Relaxed structures: SrRhZn

Films of SrRhZn with (100) faces were cut to different thicknesses. Each has the bulk's composition, and bare surfaces. Indices refer to the conventional cell of the ordered crystal (P4/nmm). The in-plane lattice was held at the bulk's, and all atoms relaxed.

SrRhZn (P4/nmm), relaxed in r2SCAN:
{"group": "P4/nmm", "origin": 2, "cell": {"a": 4.541, "c": 6.864}, "sites": [["Rh", "2a", 0.25, 0.75, 0], ["Sr", "2c", 0.25, 0.25, 0.697], ["Zn", "2c", 0.25, 0.25, 0.1633]]}

SrRhZn (P4/nmm), relaxed in PBEsol:
{"group": "P4/nmm", "origin": 2, "cell": {"a": 4.495, "c": 6.786}, "sites": [["Rh", "2a", 0.25, 0.75, 0], ["Sr", "2c", 0.25, 0.25, 0.6957], ["Zn", "2c", 0.25, 0.25, 0.1673]]}

SrRhZn (P4/nmm), relaxed in r2SCAN+rVV10+SOC:
{"group": "P4/nmm", "origin": 2, "cell": {"a": 4.518, "c": 6.777}, "sites": [["Rh", "2a", 0.25, 0.75, 0], ["Sr", "2c", 0.25, 0.25, 0.6938], ["Zn", "2c", 0.25, 0.25, 0.1661]]}

The (100) surface of SrRhZn (P4/nmm), 4.5 Å film, relaxed in r2SCAN:
6
Lattice="4.5406 0 0 0 6.8629 0 0 0 15.2473" pbc="T T F"
Sr 2.27 1.979 6.226
Zn 2.27 5.573 6.505
Rh 0 6.591 6.81
Rh 2.27 0.272 8.437
Zn 0 1.29 8.743
Sr 0 4.884 9.021

The (100) surface of SrRhZn (P4/nmm), 4.5 Å film, relaxed in PBEsol:
6
Lattice="4.4947 0 0 0 6.7873 0 0 0 15.2473" pbc="T T F"
Sr 2.247 1.954 6.237
Zn 2.247 5.484 6.469
Rh 0 6.531 6.841
Rh 2.247 0.256 8.406
Zn 0 1.304 8.779
Sr 0 4.833 9.011

The (100) surface of SrRhZn (P4/nmm), 4.5 Å film, relaxed in r2SCAN+rVV10+SOC:
6
Lattice="4.5183 0 0 0 6.7766 0 0 0 15.2473" pbc="T T F"
Sr 2.259 1.972 6.208
Zn 2.259 5.482 6.507
Rh 0 6.503 6.817
Rh 2.259 0.274 8.43
Zn 0 1.294 8.74
Sr 0 4.805 9.04

The (100) surface of SrRhZn (P4/nmm), 6.7 Å film, relaxed in r2SCAN:
9
Lattice="4.5406 0 0 0 6.8629 0 0 0 17.4947" pbc="T T F"
Sr 2.27 1.998 6.336
Zn 2.27 5.766 6.489
Rh 0 6.771 6.76
Rh 2.27 0.131 8.747
Zn 0 1.327 8.747
Sr 0 4.727 8.747
Rh 0 6.771 10.735
Zn 2.27 5.766 11.006
Sr 2.27 1.998 11.159

The (100) surface of SrRhZn (P4/nmm), 6.7 Å film, relaxed in PBEsol:
9
Lattice="4.4947 0 0 0 6.7873 0 0 0 17.4947" pbc="T T F"
Sr 2.247 1.972 6.371
Zn 2.247 5.682 6.486
Rh 0 6.699 6.803
Rh 2.247 0.127 8.747
Zn 0 1.37 8.747
Sr 0 4.664 8.747
Rh 0 6.699 10.692
Zn 2.247 5.682 11.008
Sr 2.247 1.972 11.124

The (100) surface of SrRhZn (P4/nmm), 6.7 Å film, relaxed in r2SCAN+rVV10+SOC:
9
Lattice="4.5183 0 0 0 6.7766 0 0 0 17.4947" pbc="T T F"
Sr 2.259 1.994 6.319
Zn 2.259 5.674 6.499
Rh 0 6.685 6.764
Rh 2.259 0.135 8.747
Zn 0 1.323 8.747
Sr 0 4.647 8.747
Rh 0 6.685 10.731
Zn 2.259 5.674 10.996
Sr 2.259 1.994 11.175

The (100) surface of SrRhZn (P4/nmm), 9.0 Å film, relaxed in r2SCAN:
12
Lattice="4.5406 0 0 0 6.8629 0 0 0 19.742" pbc="T T F"
Sr 2.27 1.897 6.334
Zn 2.27 5.64 6.48
Rh 0 6.647 6.728
Zn 0 1.157 8.744
Sr 0 4.727 8.796
Rh 2.27 6.859 8.755
Sr 2.27 2.136 10.946
Rh 0 0.004 10.987
Zn 2.27 5.706 10.998
Rh 2.27 0.216 13.014
Zn 0 1.223 13.262
Sr 0 4.966 13.408

The (100) surface of SrRhZn (P4/nmm), 9.0 Å film, relaxed in PBEsol:
12
Lattice="4.4947 0 0 0 6.7873 0 0 0 19.742" pbc="T T F"
Sr 2.247 1.873 6.375
Zn 2.247 5.56 6.482
Rh 0 6.583 6.768
Rh 2.247 0 8.757
Zn 0 1.178 8.767
Sr 0 4.668 8.802
Sr 2.247 2.119 10.94
Rh 0 0 10.985
Zn 2.247 5.609 10.975
Rh 2.247 0.205 12.974
Zn 0 1.228 13.26
Sr 0 4.914 13.367

The (100) surface of SrRhZn (P4/nmm), 9.0 Å film, relaxed in r2SCAN+rVV10+SOC:
12
Lattice="4.5183 0 0 0 6.7766 0 0 0 19.742" pbc="T T F"
Sr 2.259 1.894 6.325
Zn 2.259 5.55 6.491
Rh 0 6.562 6.738
Zn 0 1.158 8.749
Sr 0 4.645 8.799
Rh 2.259 6.773 8.759
Sr 2.259 2.132 10.943
Rh 0 0.003 10.983
Zn 2.259 5.619 10.993
Rh 2.259 0.215 13.004
Zn 0 1.226 13.251
Sr 0 4.882 13.417

The (100) surface of SrRhZn (P4/nmm), 11.2 Å film, relaxed in r2SCAN:
15
Lattice="4.5406 0 0 0 6.8629 0 0 0 21.9893" pbc="T T F"
Sr 2.27 1.97 6.322
Zn 2.27 5.693 6.477
Rh 0 6.719 6.723
Rh 2.27 0.075 8.735
Zn 0 1.232 8.742
Sr 0 4.78 8.777
Rh 0 0.095 10.995
Sr 2.27 2.13 10.995
Zn 2.27 5.817 10.995
Zn 0 1.232 13.247
Sr 0 4.78 13.213
Rh 2.27 0.075 13.254
Rh 0 6.719 15.267
Zn 2.27 5.693 15.512
Sr 2.27 1.97 15.668

The (100) surface of SrRhZn (P4/nmm), 11.2 Å film, relaxed in PBEsol:
15
Lattice="4.4947 0 0 0 6.7873 0 0 0 21.9893" pbc="T T F"
Sr 2.247 1.942 6.374
Zn 2.247 5.607 6.493
Rh 0 6.649 6.782
Rh 2.247 0.074 8.749
Zn 0 1.259 8.775
Sr 0 4.719 8.801
Rh 0 0.09 10.995
Sr 2.247 2.115 10.995
Zn 2.247 5.736 10.995
Rh 2.247 0.074 13.24
Zn 0 1.259 13.214
Sr 0 4.719 13.188
Rh 0 6.649 15.207
Zn 2.247 5.607 15.496
Sr 2.247 1.942 15.615

The (100) surface of SrRhZn (P4/nmm), 11.2 Å film, relaxed in r2SCAN+rVV10+SOC:
15
Lattice="4.5183 0 0 0 6.7766 0 0 0 21.9893" pbc="T T F"
Sr 2.259 1.966 6.317
Zn 2.259 5.602 6.494
Rh 0 6.632 6.739
Rh 2.259 0.076 8.744
Zn 0 1.234 8.75
Sr 0 4.698 8.788
Rh 0 0.096 10.995
Sr 2.259 2.124 10.995
Zn 2.259 5.728 10.995
Rh 2.259 0.076 13.245
Zn 0 1.234 13.24
Sr 0 4.698 13.201
Rh 0 6.632 15.25
Zn 2.259 5.602 15.495
Sr 2.259 1.966 15.672
